Relaxed structures from a DFT study of gaseous NCl; name: nitrogen monochloride

They can include metastable forms and fragments. An ion may have rearranged or come apart. Learned potentials proposed many of the starting structures.

The neutral form of NCl (1 Cl and 1 N atoms, triplet), relaxed in ωB97X-D3(BJ):
2
pbc="F F F"
N 0.015 -0.381 -0.707
Cl -0.015 0.381 0.707

The cation of NCl (1 Cl and 1 N atoms, charge +1, doublet), relaxed in ωB97X-D3(BJ):
2
pbc="F F F"
N 0.058 -0.342 -0.655
Cl -0.058 0.342 0.655

The anion of NCl (1 Cl and 1 N atoms, charge -1, doublet), relaxed in ωB97X-D3(BJ):
2
pbc="F F F"
N 0.068 -0.403 -0.771
Cl -0.068 0.403 0.771
